Relaxed structures: VSi2 on InGaAs2(110)

The contact is strained to fit the semiconductor's face, in one or more orientations, and the learned potential PET-MAD chose the terminations. DFT then relaxed each cell, with the semiconductor's middle held.

A periodic cell with two interfaces (As49Ga21In24Si90V45), relaxed in r2SCAN:
229
Lattice="-8.3083 0 0 -4.1541 -11.8402 0 -1.9945 1.3027 43.7308" pbc="T T T"
As -10.385 -10.477 1.038
As -6.231 -10.477 1.038
Ga -8.308 -5.92 1.038
Ga -4.154 -5.92 1.038
As -6.231 -4.557 1.038
As -2.077 -4.557 1.038
Ga -8.308 0 1.038
Ga -4.154 0 1.038
In -10.385 -8.88 3.116
In -6.231 -8.88 3.116
As -8.308 -7.283 3.116
As -4.154 -7.283 3.116
In -6.231 -2.96 3.116
In -2.077 -2.96 3.116
As -8.308 -1.363 3.116
As -4.154 -1.363 3.116
As -10.385 -10.477 5.193
As -6.231 -10.477 5.193
Ga -8.308 -5.92 5.193
Ga -4.154 -5.92 5.193
As -6.231 -4.557 5.193
As -2.077 -4.557 5.193
Ga -8.308 0 5.193
Ga -4.154 0 5.193
In -6.219 -8.831 7.238
As -8.387 -7.389 7.154
As -4.194 -1.484 7.16
As -8.401 -1.43 7.223
In -10.528 -8.903 7.303
As -4.198 -7.189 7.347
In -6.311 -3.013 7.331
In -2.127 -3.086 7.363
Ga -8.389 -5.673 8.816
As -6.367 -10.474 9.237
Ga -4.125 -0.228 9.234
Ga -8.402 -0.015 9.226
As -10.37 -10.661 9.252
As -6.392 -4.498 9.54
Ga -4.252 -5.983 9.59
As -10.381 -4.534 9.619
In -3.269 -1.51 11.402
In -11.299 -9.739 11.474
In -6.805 -9.248 11.537
As -4.568 -7.568 11.546
In -8.214 -3.591 11.476
As -8.952 -0.904 11.481
As -8.323 -6.78 12.349
As -4.028 -4.28 12.378
As -6.064 -0.989 12.382
V -8.312 0.156 13.896
Si -10.928 -9.355 13.997
Si -5.388 -9.334 13.991
V -8.192 -9.222 14.013
Si -9.991 -7.063 13.96
V -4.148 -6.935 14.034
Si -6.638 -6.728 14.002
Si -5.683 -4.507 13.991
Si -2.335 -4.331 13.977
Si -9.612 -2.097 14.015
Si -2.611 0.172 13.982
Si -5.086 0.392 13.996
V -8.177 -4.504 14.082
Si -7.062 -2.289 14.055
V -3.898 -2.086 14.073
Si -7.502 -10.453 16.045
V -6.135 -8.085 16.034
Si -8.883 -8.012 16.01
Si -4.711 -5.614 16.034
Si -7.526 -0.934 16.037
V -10.283 -10.459 16.085
Si -4.729 -10.464 16.053
Si -11.732 -8.14 16.051
Si -7.578 -5.765 16.068
V -10.295 -5.708 16.072
Si -3.361 -3.374 16.053
Si -8.873 -3.269 16.097
V -6.119 -3.287 16.107
V -1.976 -0.962 16.138
Si -4.734 -0.93 16.052
Si -8.867 -10.471 18.125
Si -11.7 -10.411 18.135
V -6.129 -10.446 18.131
V -10.288 -8.081 18.109
Si -4.742 -8.104 18.122
Si -7.553 -8.042 18.115
Si -8.896 -5.733 18.137
V -6.139 -5.692 18.116
Si -3.402 -5.678 18.123
Si -4.708 -3.359 18.145
V -10.291 -3.33 18.138
Si -7.534 -3.305 18.146
Si -8.852 -1 18.141
V -6.13 -0.97 18.123
Si -3.401 -0.931 18.145
Si -11.028 -9.259 20.2
V -8.217 -9.256 20.201
Si -5.396 -9.255 20.202
Si -9.559 -6.896 20.198
Si -6.877 -6.898 20.193
V -4.059 -6.892 20.197
V -8.215 -4.523 20.205
Si -5.405 -4.518 20.202
Si -2.724 -4.528 20.2
Si -9.555 -2.145 20.211
Si -6.871 -2.147 20.212
V -4.056 -2.149 20.216
V -8.216 0.215 20.213
Si -5.395 0.22 20.203
Si -2.717 0.215 20.211
Si -7.548 -10.474 22.285
Si -13.046 -10.408 22.287
V -10.294 -10.443 22.286
Si -11.7 -8.111 22.279
V -6.143 -8.077 22.282
Si -8.893 -8.045 22.277
V -10.295 -5.71 22.277
Si -7.548 -5.749 22.275
Si -4.735 -5.674 22.275
Si -3.387 -3.375 22.28
Si -8.89 -3.307 22.28
V -6.14 -3.34 22.286
Si -7.546 -1.005 22.289
V -1.985 -0.967 22.293
Si -4.733 -0.931 22.287
V -10.297 -8.081 24.347
Si -7.553 -8.062 24.349
Si -4.742 -8.114 24.349
Si -8.898 -5.752 24.349
V -6.142 -5.71 24.338
Si -3.387 -5.674 24.349
Si -4.73 -3.357 24.348
V -10.296 -3.338 24.348
Si -7.545 -3.311 24.348
Si -8.898 -10.484 24.365
V -6.142 -10.451 24.357
Si -11.695 -10.424 24.363
Si -8.895 -0.998 24.366
V -6.139 -0.969 24.356
Si -3.387 -0.931 24.366
Si -11.043 -9.252 26.428
V -8.225 -9.268 26.448
Si -5.385 -9.287 26.428
Si -9.555 -6.911 26.429
Si -6.875 -6.905 26.405
V -4.063 -6.897 26.417
Si -11.034 -4.518 26.426
V -8.225 -4.527 26.417
Si -5.406 -4.522 26.403
Si -9.561 -2.168 26.43
V -4.057 -2.151 26.445
Si -6.904 -2.137 26.419
V -8.225 0.212 26.457
Si -5.401 0.199 26.453
Si -2.73 0.231 26.459
Si -7.544 -5.748 28.439
Si -4.74 -5.677 28.44
V -10.28 -10.386 28.502
Si -11.703 -8.104 28.528
V -6.146 -8.113 28.47
Si -8.89 -8.049 28.53
V -10.291 -5.7 28.487
Si -3.394 -3.372 28.524
Si -8.888 -3.326 28.524
V -6.141 -3.306 28.457
Si -7.575 -1.043 28.536
Si -4.723 -0.965 28.535
V -2.009 -1.022 28.497
Si -13.02 -10.366 28.56
Si -7.551 -10.442 28.557
V -6.142 -5.734 30.434
V -10.3 -7.921 30.527
Si -7.473 -7.793 30.546
Si -4.83 -7.769 30.547
Si -7.421 -3.689 30.533
Si -4.841 -3.671 30.524
V -10.3 -3.487 30.546
V -6.143 -1.002 30.514
Si -11.565 -10.733 30.601
Si -9.007 -10.715 30.594
V -6.141 -10.459 30.582
Si -11.723 -5.759 30.555
Si -8.868 -5.774 30.557
Si -9.002 -0.712 30.588
Si -3.301 -0.732 30.584
As -8.419 -2.356 32.121
As -3.885 -2.347 32.148
As -12.314 -9.179 32.175
As -8.245 -9.2 32.208
Ga -10.293 -5.149 32.47
As -6.148 -5.874 34.04
As -6.146 0.182 34.257
As -1.99 0.183 34.274
In -12.534 -7.567 34.515
In -8.064 -7.578 34.509
As -10.296 -6.164 34.609
In -8.216 -1.31 34.688
In -4.074 -1.309 34.69
Ga -6.146 -4.722 36.336
Ga -10.3 -10.572 36.426
Ga -6.144 -10.587 36.449
As -8.195 -3.274 36.417
As -4.098 -3.272 36.42
As -12.389 -9.216 36.508
As -8.21 -9.218 36.51
Ga -10.301 -4.566 36.509
In -12.38 -7.577 38.538
In -8.226 -7.577 38.538
As -10.303 -5.98 38.538
As -6.149 -5.98 38.538
In -8.226 -1.657 38.538
In -4.072 -1.657 38.538
As -10.303 -0.06 38.538
As -6.149 -0.06 38.538
Ga -10.303 -10.537 40.615
Ga -6.149 -10.537 40.615
As -12.38 -9.175 40.615
As -8.226 -9.175 40.615
Ga -10.303 -4.617 40.615
Ga -6.149 -4.617 40.615
As -8.226 -3.255 40.615
As -4.072 -3.255 40.615
In -12.38 -7.577 42.692
In -8.226 -7.577 42.692
As -10.303 -5.98 42.692
As -6.149 -5.98 42.692
In -8.226 -1.657 42.692
In -4.072 -1.657 42.692
As -10.303 -0.06 42.692
As -6.149 -0.06 42.692
